Relaxed structures from a DFT study of interstitial Pd at the intrinsic stacking fault on (111) in Si (Fd-3m)

They can include metastable forms, forms that only their symmetry keeps from distorting, and reference structures, such as a clean host or a free molecule. Many lattices were held, and may come from another functional. Learned potentials proposed many of the starting structures, and made any amorphous part.

A periodic cell with the fault and a point defect at one site (1 Pd and 192 Si atoms), relaxed in r2SCAN:
193
Lattice="11.54 -6.6626 0 0 13.3252 0 0 0 25.1684" pbc="T T T"
Si 11.538 -6.662 2.331
Si 9.609 -3.328 2.323
Si 3.845 0 2.331
Si 7.687 0.004 2.325
Si 11.538 -0.002 2.327
Si 1.921 3.332 2.331
Si 5.77 3.335 2.326
Si 9.614 3.33 2.33
Si 3.846 6.664 2.329
Si 7.694 6.664 2.327
Si 1.92 9.991 2.325
Si 5.763 9.997 2.325
Si 7.685 -4.438 3.103
Si 11.532 -4.438 3.107
Si 5.769 -1.11 3.116
Si 9.609 -1.106 3.104
Si 3.85 2.224 3.108
Si 7.69 2.223 3.114
Si 11.538 2.217 3.109
Si 1.924 5.553 3.114
Si 5.771 5.555 3.109
Si 9.616 5.55 3.114
Si 3.843 8.885 3.114
Si 1.922 12.21 3.108
Si 11.517 -4.429 5.458
Si 5.771 -1.112 5.472
Si 9.605 -1.103 5.454
Si 3.85 2.225 5.46
Si 7.688 2.223 5.469
Si 11.536 2.214 5.462
Si 9.616 5.548 5.468
Si 1.926 5.554 5.468
Si 5.774 5.558 5.462
Si 3.842 8.886 5.469
Si 7.681 8.889 5.454
Si 1.921 12.209 5.46
Si 11.528 -2.204 6.233
Si 1.908 1.119 6.196
Si 3.856 4.446 6.248
Si 9.596 7.775 6.233
Si 0.001 11.094 6.248
Si 3.847 -2.219 6.255
Si 7.695 -2.223 6.255
Si 5.768 1.108 6.255
Si 9.611 1.111 6.251
Si 7.692 4.443 6.255
Si 1.921 7.773 6.255
Si 5.766 7.777 6.251
Si 1.967 1.085 8.513
Si 3.869 -2.228 8.61
Si 7.717 -2.235 8.612
Si 11.537 -2.184 8.578
Si 5.786 1.094 8.61
Si 9.609 1.108 8.606
Si 7.704 4.443 8.61
Si 3.912 4.462 8.6
Si 1.927 7.762 8.61
Si 5.768 7.779 8.606
Si 9.582 7.756 8.578
Si 0.014 11.036 8.6
Si 1.959 3.445 9.324
Si 11.458 6.574 9.324
Si 9.649 -3.35 9.399
Si 5.79 -3.335 9.401
Si 3.863 -0.01 9.392
Si 7.706 -0.017 9.401
Si 11.531 0.016 9.402
Si 5.799 3.313 9.404
Si 9.614 3.315 9.402
Si 3.859 6.671 9.402
Si 7.674 6.662 9.402
Si 1.953 9.977 9.404
Pd 0.974 1.657 10.592
Si 9.651 -3.352 11.78
Si 5.792 -3.337 11.774
Si 3.866 -0.012 11.785
Si 7.708 -0.017 11.774
Si 11.531 0.016 11.777
Si 5.799 3.313 11.774
Si 9.614 3.315 11.773
Si 1.96 3.449 11.841
Si 11.455 6.57 11.842
Si 3.859 6.672 11.773
Si 7.675 6.662 11.777
Si 1.953 9.977 11.774
Si 3.871 -2.23 12.569
Si 7.718 -2.236 12.566
Si 5.789 1.092 12.569
Si 9.609 1.108 12.573
Si 7.705 4.443 12.571
Si 0 4.478 12.603
Si 3.91 4.463 12.578
Si 1.927 7.761 12.571
Si 5.767 7.779 12.573
Si 9.584 7.754 12.603
Si 0.012 11.037 12.578
Si 1.972 1.08 12.666
Si 3.844 -2.219 14.941
Si 7.691 -2.221 14.94
Si 5.766 1.111 14.941
Si 9.609 1.112 14.945
Si 3.853 4.446 14.949
Si 7.692 4.444 14.944
Si 1.92 7.771 14.944
Si 5.764 7.777 14.945
Si -0.001 11.095 14.95
Si 11.526 -2.208 14.968
Si 1.901 1.122 15.001
Si 9.598 7.777 14.968
Si 5.767 -3.327 15.732
Si 9.607 -3.326 15.747
Si 3.842 0.002 15.736
Si 7.687 -0.001 15.732
Si 11.533 0.011 15.744
Si 5.772 3.33 15.735
Si 9.612 3.331 15.736
Si 1.919 3.351 15.744
Si 3.844 6.666 15.736
Si 7.679 6.662 15.744
Si 11.52 6.656 15.744
Si 1.925 9.992 15.735
Si 5.767 -3.329 18.086
Si 9.611 -3.329 18.096
Si 3.844 0.001 18.088
Si 7.689 0 18.085
Si 11.535 0.007 18.094
Si 1.92 3.341 18.093
Si 5.768 3.331 18.088
Si 9.611 3.332 18.089
Si 3.842 6.665 18.089
Si 7.684 6.662 18.094
Si 11.529 6.659 18.094
Si 1.922 9.994 18.088
Si 11.537 -4.441 18.869
Si 5.766 -1.109 18.871
Si 9.612 -1.107 18.873
Si 3.843 2.223 18.869
Si 7.69 2.22 18.871
Si 11.537 2.227 18.874
Si 1.919 5.559 18.876
Si 5.763 5.551 18.874
Si 9.607 5.551 18.876
Si 3.845 8.885 18.871
Si 7.687 8.884 18.873
Si 1.919 12.216 18.869
Si 11.537 -4.441 21.223
Si 1.919 -1.109 21.223
Si 5.766 -1.109 21.224
Si 9.612 -1.108 21.226
Si 3.842 2.223 21.223
Si 7.69 2.221 21.225
Si 11.536 2.225 21.227
Si 1.919 5.556 21.228
Si 5.764 5.552 21.227
Si 9.61 5.552 21.228
Si 3.844 8.885 21.225
Si 7.688 8.885 21.226
Si 9.613 -5.551 22.006
Si 3.842 -2.219 22.006
Si 7.688 -2.219 22.007
Si 11.536 -2.22 22.006
Si 1.92 1.112 22.008
Si 5.765 1.112 22.006
Si 9.614 1.113 22.009
Si 3.841 4.443 22.009
Si 7.688 4.442 22.008
Si 11.536 4.445 22.009
Si 1.92 7.776 22.008
Si 5.766 7.774 22.009
Si 9.614 -5.551 24.359
Si 3.841 -2.219 24.359
Si 7.688 -2.218 24.36
Si 11.536 -2.22 24.36
Si 1.92 1.111 24.362
Si 5.765 1.113 24.359
Si 9.613 1.111 24.362
Si 3.842 4.443 24.363
Si 7.69 4.443 24.36
Si 11.536 4.444 24.362
Si 1.92 7.774 24.36
Si 5.767 7.774 24.362
Si 11.537 -6.661 25.145
Si 5.764 -3.329 25.141
Si 9.611 -3.329 25.14
Si 3.844 0.001 25.145
Si 7.688 0.003 25.141
Si 11.538 0 25.143
Si 1.92 3.332 25.145
Si 5.767 3.333 25.142
Si 9.613 3.332 25.145
Si 3.844 6.664 25.144
Si 7.692 6.664 25.142
Si 1.92 9.994 25.142

A periodic cell with the fault and a point defect at one site (1 Pd and 192 Si atoms), relaxed in r2SCAN:
193
Lattice="11.54 -6.6626 0 0 13.3252 0 0 0 25.1684" pbc="T T T"
Pd 3.834 2.218 0.776
Si 9.615 -3.331 2.336
Si 3.847 -0.017 2.347
Si 7.695 -0.001 2.335
Si 11.538 0.001 2.336
Si 1.908 3.34 2.347
Si 5.784 3.339 2.349
Si 9.618 3.332 2.336
Si 3.846 6.665 2.335
Si 7.694 6.664 2.336
Si 11.538 6.662 2.335
Si 1.922 9.992 2.336
Si 5.77 9.992 2.336
Si 7.693 -4.442 3.121
Si 11.536 -4.445 3.121
Si 5.776 -1.113 3.122
Si 9.617 -1.111 3.121
Si 7.698 2.217 3.122
Si 1.924 5.558 3.121
Si 5.769 5.558 3.122
Si 9.616 5.552 3.121
Si -0.001 8.884 3.121
Si 3.846 8.884 3.121
Si 1.918 12.213 3.121
Si 3.847 2.221 3.228
Si 7.693 -4.442 5.477
Si 11.537 -4.442 5.477
Si 5.771 -1.112 5.477
Si 9.616 -1.11 5.477
Si 7.695 2.221 5.477
Si 1.922 5.555 5.477
Si 5.771 5.555 5.477
Si 9.617 5.553 5.477
Si -0.001 8.884 5.477
Si 3.846 8.883 5.477
Si 1.922 12.213 5.477
Si 3.846 2.221 5.552
Si 9.615 -5.552 6.263
Si 3.846 -2.221 6.261
Si 7.694 -2.221 6.263
Si 1.91 1.103 6.276
Si 5.782 1.103 6.276
Si 9.617 1.11 6.263
Si -0.001 4.442 6.261
Si 7.693 4.442 6.261
Si 3.846 4.456 6.276
Si 1.923 7.775 6.263
Si 5.77 7.775 6.263
Si -0.001 11.104 6.263
Si 9.615 -5.553 8.616
Si 3.846 -2.221 8.614
Si 7.694 -2.221 8.616
Si 1.918 1.108 8.626
Si 5.775 1.108 8.626
Si 9.617 1.11 8.616
Si -0.001 4.442 8.614
Si 3.846 4.448 8.626
Si 7.694 4.442 8.614
Si 11.539 4.441 8.616
Si 1.923 7.774 8.616
Si 5.77 7.774 8.616
Si 5.77 -3.33 9.404
Si 9.617 -3.332 9.404
Si 3.847 -0.001 9.405
Si 7.698 -0.002 9.409
Si 1.922 3.332 9.405
Si 5.771 3.332 9.405
Si 9.616 3.331 9.404
Si 0.001 6.663 9.404
Si 3.847 6.668 9.409
Si 7.693 6.663 9.404
Si 11.535 6.66 9.41
Si 1.923 9.995 9.404
Si 5.77 -3.331 11.775
Si 9.617 -3.331 11.775
Si 3.847 -0.001 11.776
Si 7.695 -0.001 11.779
Si 1.923 3.332 11.776
Si 5.771 3.332 11.776
Si 9.617 3.331 11.775
Si 0.001 6.663 11.775
Si 3.847 6.665 11.779
Si 7.693 6.663 11.775
Si 11.539 6.662 11.779
Si 1.924 9.995 11.775
Si 9.616 -5.552 12.567
Si 3.847 -2.221 12.567
Si 7.694 -2.222 12.567
Si 1.923 1.11 12.566
Si 5.77 1.11 12.566
Si 9.618 1.111 12.567
Si 0 4.442 12.568
Si 3.847 4.442 12.566
Si 7.694 4.442 12.567
Si 1.923 7.774 12.567
Si 5.771 7.774 12.567
Si 0 11.103 12.568
Si 9.617 -5.552 14.938
Si 3.847 -2.221 14.939
Si 7.693 -2.221 14.938
Si 1.924 1.111 14.937
Si 5.77 1.111 14.937
Si 9.617 1.111 14.938
Si 0 4.442 14.939
Si 3.847 4.441 14.937
Si 7.694 4.442 14.938
Si 1.923 7.773 14.938
Si 5.771 7.773 14.938
Si 0.001 11.104 14.938
Si 5.771 -3.332 15.726
Si 9.617 -3.331 15.726
Si 0.002 0.001 15.724
Si 3.847 0 15.725
Si 7.693 0.001 15.723
Si 1.924 3.331 15.725
Si 5.771 3.331 15.726
Si 9.618 3.331 15.726
Si 0 6.663 15.726
Si 3.847 6.661 15.723
Si 7.695 6.663 15.726
Si 1.924 9.993 15.726
Si 9.616 -3.331 18.078
Si 0.002 0.001 18.076
Si 3.847 -0.001 18.078
Si 7.691 0.001 18.075
Si 1.923 3.331 18.079
Si 5.77 3.331 18.079
Si 9.618 3.331 18.078
Si -0.001 6.663 18.078
Si 3.847 6.659 18.075
Si 7.694 6.663 18.078
Si 1.923 9.992 18.078
Si 5.77 9.992 18.078
Si 7.694 -4.442 18.863
Si 1.924 -1.112 18.861
Si 5.77 -1.112 18.861
Si 9.613 -1.108 18.857
Si -0.001 2.222 18.861
Si 3.847 2.221 18.862
Si 7.694 2.221 18.861
Si 1.922 5.552 18.861
Si 5.771 5.552 18.861
Si 9.62 5.554 18.857
Si 0 8.883 18.863
Si 3.847 8.879 18.857
Si 7.693 -4.442 21.219
Si 1.923 -1.111 21.215
Si 5.77 -1.111 21.215
Si 9.608 -1.106 21.21
Si -0.001 2.221 21.215
Si 3.846 2.22 21.216
Si 7.693 2.221 21.215
Si 1.923 5.552 21.215
Si 5.77 5.552 21.215
Si 9.624 5.556 21.21
Si 0 8.883 21.219
Si 3.846 8.874 21.21
Si 9.618 -5.551 22.003
Si 7.691 -2.221 22.003
Si 11.531 -2.216 21.986
Si 1.924 1.111 21.997
Si 5.769 1.111 21.997
Si 9.615 1.112 22.003
Si 3.847 4.441 21.997
Si 7.701 4.446 21.987
Si 1.922 7.771 22.003
Si 5.771 7.771 22.003
Si 0.002 11.104 22.003
Si 3.846 11.094 21.986
Si 11.479 -2.188 24.335
Si 1.909 1.103 24.347
Si 5.783 1.101 24.347
Si 3.844 4.458 24.347
Si 7.747 4.473 24.337
Si 3.845 11.037 24.336
Si 9.622 -5.547 24.359
Si 7.683 -2.219 24.359
Si 9.611 1.118 24.359
Si 1.92 7.764 24.359
Si 5.773 7.765 24.359
Si 0.007 11.106 24.359
Si 9.598 -3.331 25.148
Si 3.847 -0.096 25.111
Si 7.696 -0.001 25.149
Si 11.53 0.013 25.148
Si 9.632 3.333 25.148
Si 1.838 3.381 25.11
Si 5.847 3.376 25.113
Si 3.847 6.665 25.15
Si 7.702 6.675 25.148
Si 11.538 6.662 25.149
Si 1.914 9.978 25.148
Si 5.776 9.979 25.148

A periodic cell with the fault and a point defect at one site (1 Pd and 192 Si atoms), relaxed in r2SCAN:
193
Lattice="11.54 -6.6626 0 0 13.3252 0 0 0 25.1684" pbc="T T T"
Pd 1.934 1.119 1.54
Si 9.618 -3.327 2.329
Si 7.715 0.003 2.33
Si 11.537 0.018 2.33
Si 5.776 3.335 2.328
Si 9.612 3.321 2.33
Si 3.86 6.681 2.33
Si 7.682 6.664 2.33
Si 1.927 9.994 2.329
Si 5.784 9.984 2.33
Si 3.934 -0.046 2.367
Si 1.927 3.432 2.367
Si 11.465 6.62 2.366
Si 7.703 -4.446 3.12
Si 11.531 -4.429 3.131
Si 5.833 -1.14 3.143
Si 9.63 -1.109 3.12
Si 3.865 2.232 3.131
Si 7.692 2.218 3.12
Si 9.566 5.523 3.142
Si 1.929 5.623 3.143
Si 5.767 5.553 3.12
Si 0.001 8.895 3.12
Si 3.854 8.895 3.12
Si 1.929 12.201 3.131
Si 7.699 -4.44 5.476
Si 1.928 -1.107 5.481
Si 5.784 -1.112 5.492
Si 9.624 -1.107 5.476
Si 0.006 2.223 5.481
Si 3.851 2.223 5.481
Si 7.697 2.222 5.476
Si 1.928 5.565 5.493
Si 5.773 5.555 5.476
Si 9.613 5.55 5.492
Si 0.004 8.889 5.476
Si 3.853 8.888 5.476
Si 9.621 -5.55 6.263
Si 3.852 -2.218 6.263
Si 7.706 -2.222 6.268
Si 1.928 1.114 6.262
Si 5.775 1.113 6.263
Si 9.622 1.114 6.259
Si 0.005 4.446 6.263
Si 3.852 4.445 6.263
Si 7.691 4.44 6.268
Si 1.928 7.786 6.268
Si 5.775 7.776 6.259
Si 0.004 11.107 6.263
Si 9.62 -5.55 8.616
Si 3.853 -2.218 8.616
Si 7.702 -2.22 8.619
Si 1.928 1.113 8.614
Si 5.776 1.113 8.615
Si 9.621 1.113 8.613
Si 0.005 4.446 8.615
Si 3.851 4.446 8.615
Si 7.695 4.443 8.619
Si 1.928 7.781 8.619
Si 5.775 7.776 8.613
Si 0.004 11.107 8.616
Si 5.776 -3.329 9.403
Si 9.624 -3.33 9.406
Si 0.004 0.003 9.402
Si 3.852 0.003 9.402
Si 7.7 0.003 9.403
Si 1.928 3.335 9.402
Si 5.773 3.333 9.405
Si 9.621 3.333 9.403
Si 0.005 6.667 9.403
Si 3.852 6.667 9.403
Si 7.697 6.665 9.403
Si 1.928 10 9.406
Si 5.775 -3.329 11.774
Si 9.622 -3.329 11.776
Si 0.005 0.003 11.773
Si 3.852 0.003 11.773
Si 7.699 0.003 11.773
Si 1.928 3.334 11.773
Si 5.774 3.334 11.775
Si 9.622 3.334 11.774
Si 0.004 6.666 11.773
Si 3.852 6.666 11.774
Si 7.698 6.666 11.774
Si 1.928 9.998 11.776
Si 9.621 -5.55 12.565
Si 3.852 -2.218 12.565
Si 7.698 -2.218 12.564
Si 1.928 1.113 12.565
Si 5.775 1.113 12.565
Si 9.621 1.114 12.566
Si 0.005 4.445 12.565
Si 3.851 4.445 12.565
Si 7.698 4.445 12.564
Si 1.928 7.776 12.564
Si 5.775 7.776 12.566
Si 0.004 11.108 12.565
Si 9.621 -5.549 14.936
Si 3.852 -2.218 14.936
Si 7.696 -2.217 14.934
Si 1.928 1.113 14.936
Si 5.775 1.114 14.935
Si 9.621 1.114 14.937
Si 0.004 4.445 14.936
Si 3.851 4.445 14.935
Si 7.699 4.446 14.934
Si 1.928 7.774 14.934
Si 5.775 7.776 14.937
Si 0.005 11.107 14.936
Si 5.775 -3.328 15.725
Si 9.62 -3.327 15.72
Si 0.004 0.003 15.723
Si 3.852 0.003 15.723
Si 7.698 0.003 15.724
Si 1.928 3.335 15.723
Si 5.777 3.336 15.72
Si 9.622 3.335 15.724
Si 0.005 6.665 15.724
Si 3.851 6.665 15.724
Si 7.699 6.666 15.724
Si 1.928 9.995 15.72
Si 5.773 -3.329 18.078
Si 9.616 -3.326 18.072
Si 0.003 0.002 18.076
Si 3.852 0.002 18.076
Si 7.697 0.003 18.077
Si 1.927 3.335 18.075
Si 5.778 3.337 18.071
Si 9.621 3.334 18.077
Si 0.003 6.664 18.077
Si 3.851 6.664 18.077
Si 7.698 6.666 18.077
Si 1.927 9.991 18.072
Si 3.856 2.226 18.85
Si 7.696 -4.439 18.861
Si 1.927 -1.114 18.85
Si 5.774 -1.108 18.862
Si 9.619 -1.107 18.86
Si -0.001 2.226 18.85
Si 7.698 2.224 18.86
Si 1.927 5.555 18.862
Si 5.775 5.556 18.86
Si 9.62 5.555 18.862
Si 0.004 8.885 18.86
Si 3.85 8.885 18.86
Si 7.696 -4.439 21.216
Si 11.531 -4.432 21.202
Si 5.774 -1.108 21.217
Si 9.619 -1.107 21.215
Si 3.863 2.231 21.202
Si 7.698 2.224 21.215
Si 1.927 5.555 21.217
Si 5.775 5.555 21.215
Si 9.62 5.555 21.217
Si 0.004 8.885 21.215
Si 3.85 8.885 21.215
Si 1.927 12.203 21.202
Si 1.927 1.113 21.928
Si 9.618 -5.549 22.001
Si 3.852 -2.221 22.001
Si 7.697 -2.218 22.002
Si 5.776 1.113 22.001
Si 9.62 1.113 22.001
Si 0.002 4.447 22.001
Si 3.852 4.446 22.001
Si 7.697 4.444 22.002
Si 1.927 7.776 22.002
Si 5.774 7.776 22.002
Si 0.003 11.105 22.001
Si 1.927 1.113 24.253
Si 9.616 -5.546 24.357
Si 7.697 -2.218 24.358
Si 11.538 -2.216 24.357
Si 5.778 1.117 24.357
Si 9.621 1.113 24.357
Si 3.856 4.446 24.357
Si 7.698 4.445 24.357
Si 1.927 7.775 24.357
Si 5.774 7.776 24.358
Si 0.005 11.101 24.357
Si 3.85 11.1 24.357
Si 5.775 -3.33 25.143
Si 9.619 -3.328 25.143
Si 3.866 -0.007 25.131
Si 7.699 0.002 25.142
Si 5.776 3.335 25.143
Si 9.619 3.333 25.142
Si 1.927 3.352 25.131
Si 0.004 6.667 25.142
Si 3.852 6.667 25.142
Si 7.696 6.665 25.142
Si 11.53 6.657 25.131
Si 1.927 9.994 25.143
